Relaxed surfaces of MgZn3S4 (Pmn21)

Miller indices refer to the conventional cell with roughly a = 7.7 Å, b = 6.7 Å, c = 6.3 Å. A slab's termination, or an adsorbate's site, needn't be the most stable one. Unless it was free, the lattice is the bulk crystal's, which may come from another functional.

A (110) slab (6 Mg, 24 S and 18 Zn atoms), relaxed in r2SCAN:
48
Lattice="6.3086 0 0 0 10.2137 0 0 0 28.7675" pbc="T T F"
S 0.781 9.461 7.075
S 3.955 7.248 7.511
Zn 2.902 9.208 7.701
Zn 6.085 7.707 8.031
S 0.819 3.075 8.304
Mg 0.089 0.825 8.777
S 3.916 0.688 8.923
Zn 2.889 2.728 8.992
Mg 3.198 6.533 9.683
S 0.737 6.569 9.793
Zn 0.064 4.303 10.075
S 4.015 4.29 10.205
S 0.843 10.211 11.013
Zn 3.189 10.185 11.077
S 3.999 8.037 11.479
Zn 0.04 8.062 11.472
S 0.852 3.594 12.193
Zn 3.189 3.627 12.298
Zn 0.05 1.444 12.66
S 4.011 1.47 12.66
Zn 3.196 7.288 13.544
S 0.857 7.369 13.534
Mg 0.051 5.104 13.929
S 3.908 5.089 13.97
S 0.753 0.745 14.798
Mg 3.205 0.73 14.838
S 4.011 8.678 15.233
Zn 0.042 8.759 15.223
S 0.857 4.363 16.108
Zn 3.204 4.39 16.107
Zn 0.035 2.207 16.469
S 4.006 2.239 16.575
S 0.845 8.01 17.288
Zn 3.195 7.985 17.296
Zn 0.035 5.862 17.69
S 3.997 5.836 17.755
S 0.861 1.543 18.562
Zn 3.219 1.53 18.693
S 3.892 9.479 18.974
Mg 0.044 9.514 19.085
Zn 6.043 3.105 19.775
S 0.762 5.146 19.845
Mg 3.243 5.009 19.991
S 3.973 2.759 20.464
Zn 2.931 8.34 20.737
Zn 6.056 6.839 21.067
S 0.8 8.799 21.256
S 3.935 6.587 21.693

A (110) slab (6 Mg, 24 S and 18 Zn atoms), relaxed in r2SCAN:
48
Lattice="6.3086 0 0 0 10.2137 0 0 0 28.6257" pbc="T T F"
S 0.648 2.251 7.06
S 3.956 10.051 7.485
Mg 2.936 1.966 7.566
Zn 6.073 0.393 7.952
S 0.788 5.879 8.296
Zn 0.091 3.735 8.754
S 4.004 3.678 8.909
Zn 2.899 5.672 8.931
S 0.826 9.424 9.618
Zn 3.182 9.45 9.559
Zn 0.04 7.219 9.997
S 3.992 7.307 10.067
S 0.854 2.983 10.888
Zn 3.197 2.892 11.005
S 3.904 0.682 11.326
Mg 0.057 0.724 11.384
S 0.751 6.586 12.187
Mg 3.203 6.594 12.266
S 4.02 4.325 12.649
Zn 0.059 4.376 12.578
Zn 3.209 0.008 13.466
S 0.87 10.187 13.545
Zn 0.052 8.033 13.898
S 4.022 8.087 13.99
S 0.868 3.584 14.636
Zn 3.207 3.638 14.727
S 4.024 1.484 15.081
Zn 0.055 1.45 15.16
S 0.866 7.346 15.977
Zn 3.214 7.295 16.048
Mg 0.049 5.077 16.36
S 3.905 5.085 16.439
Mg 3.211 0.733 17.242
S 0.749 0.775 17.299
Zn 0.043 8.779 17.62
S 4.008 8.688 17.738
S 0.838 4.364 18.559
Zn 3.194 4.452 18.629
S 3.98 2.247 19.008
Zn 0.028 2.221 19.066
Zn 6.054 5.999 19.695
S 0.85 7.993 19.717
Zn 3.245 7.936 19.872
S 3.942 5.792 20.329
Zn 2.919 1.065 20.673
S 0.801 1.62 21.141
Mg 6.09 9.705 21.06
S 3.802 9.42 21.565

A (010) slab (4 Mg, 16 S and 12 Zn atoms), relaxed in r2SCAN:
32
Lattice="6.3086 0 0 0 7.7216 0 0 0 25.5241" pbc="T T F"
S 3.918 1.883 7.022
S 3.918 5.839 7.022
Zn 6.006 1.911 7.703
Zn 6.006 5.81 7.703
S 0.842 0 8.246
Zn 3.252 0 8.151
Mg 3.228 3.861 8.202
S 0.746 3.861 8.351
S 3.918 0 10.466
Mg 0.06 0 10.59
Zn 0.039 3.861 10.628
S 4.011 3.861 10.567
Zn 3.23 1.921 11.615
Zn 3.23 5.801 11.615
S 0.883 1.988 11.708
S 0.883 5.733 11.708
S 4.038 1.872 13.816
S 4.038 5.849 13.816
Zn 0.075 1.94 13.909
Zn 0.075 5.782 13.909
Zn 3.194 0 14.896
Mg 3.215 3.861 14.934
S 0.857 0 14.957
S 0.764 3.861 15.058
S 3.9 0 17.173
Mg 0.074 0 17.323
S 3.996 3.861 17.278
Zn 0.097 3.861 17.374
Zn 2.852 1.95 17.821
Zn 2.852 5.772 17.821
S 0.764 1.978 18.503
S 0.764 5.743 18.503

A (100) slab (4 Mg, 16 S and 12 Zn atoms), relaxed in r2SCAN with the first 16 atoms held:
32
Lattice="6.3086 0 0 0 6.6856 0 0 0 27.887" pbc="T T F"
S 3.969 4.426 11.021
Zn 3.155 2.24 11.069
S 0.815 2.259 11.129
Zn 0 4.446 11.081
Zn 6.304 1.148 13.005
S 3.964 1.198 13.005
S 0.708 5.597 13.005
Mg 3.159 5.581 13.005
Zn 3.155 2.24 14.942
S 0.815 2.259 14.882
Zn 0 4.446 14.93
S 3.969 4.426 14.99
Mg 0.005 1.104 16.866
S 3.862 1.089 16.866
S 0.81 5.487 16.866
Zn 3.15 5.537 16.866
S 0.79 2.195 7.054
S 3.942 4.51 7.148
Zn 2.908 2.581 7.663
Zn 6.086 4.096 7.653
Mg 0.038 1.108 9.08
S 3.877 1.098 9.149
Zn 3.187 5.525 9.078
S 0.826 5.486 9.155
Zn 3.181 2.219 18.845
S 3.962 4.429 18.752
S 0.815 2.249 18.869
Zn 0.013 4.458 18.855
Zn 6.055 0.811 20.303
Mg 2.941 5.87 20.394
S 3.934 1.292 20.819
S 0.64 5.505 20.821

A (120) slab (8 Mg, 32 S and 24 Zn atoms), relaxed in r2SCAN:
64
Lattice="6.3086 0 0 0 16.8282 0 0 0 27.7127" pbc="T T F"
S 3.94 4.417 7.083
S 0.779 6.659 7.341
Zn 6.055 4.718 7.718
Zn 2.901 6.227 7.862
S 3.95 0.74 8.603
Mg 3.243 3.003 8.92
S 0.762 3.106 9.05
Zn 6.036 1.063 9.217
Mg 0.093 7.667 9.431
S 3.921 7.502 9.509
S 0.818 9.954 9.651
S 3.956 14.136 10.089
Zn 2.897 9.432 10.187
Zn 3.276 16.309 10.398
S 0.869 16.355 10.471
Zn 6.056 14.371 10.717
Zn 0.058 4.049 11.12
S 4.018 3.988 11.084
S 0.864 6.219 11.321
Zn 3.213 6.161 11.345
Zn 0.066 10.581 11.715
S 4.018 10.58 11.799
Mg 3.211 12.898 11.994
S 0.753 12.841 12.089
S 3.928 0.401 12.528
Mg 0.075 0.467 12.614
Zn 3.239 2.621 12.819
S 0.891 2.744 12.857
Zn 0.083 7.096 13.347
S 4.035 7.138 13.294
S 0.855 9.299 13.537
Zn 3.196 9.314 13.575
Zn 0.042 13.713 14.138
S 4.009 13.728 14.176
S 0.881 15.889 14.419
Zn 3.237 15.931 14.365
S 4.045 3.455 14.856
Zn 0.084 3.578 14.894
Mg 3.23 5.732 15.099
S 0.774 5.798 15.185
S 3.907 10.186 15.623
Mg 0.056 10.129 15.718
S 0.863 12.447 15.914
Zn 3.221 12.446 15.998
Zn 0.058 0.038 16.368
S 4.018 16.808 16.391
S 0.864 2.211 16.629
Zn 3.212 2.15 16.593
Zn 2.902 8.656 16.995
S 4.023 6.672 17.241
Zn 0.121 6.719 17.315
Zn 6.052 13.596 17.526
S 0.802 8.891 17.623
S 3.973 13.073 18.062
S 0.767 15.526 18.203
Mg 3.247 15.36 18.281
Zn 2.882 5.136 18.495
S 3.916 3.093 18.663
Mg 0.089 3.196 18.793
S 0.796 5.459 19.11
Zn 6.055 16.8 19.851
Zn 2.9 1.481 19.995
S 3.934 16.368 20.371
S 0.785 1.782 20.629
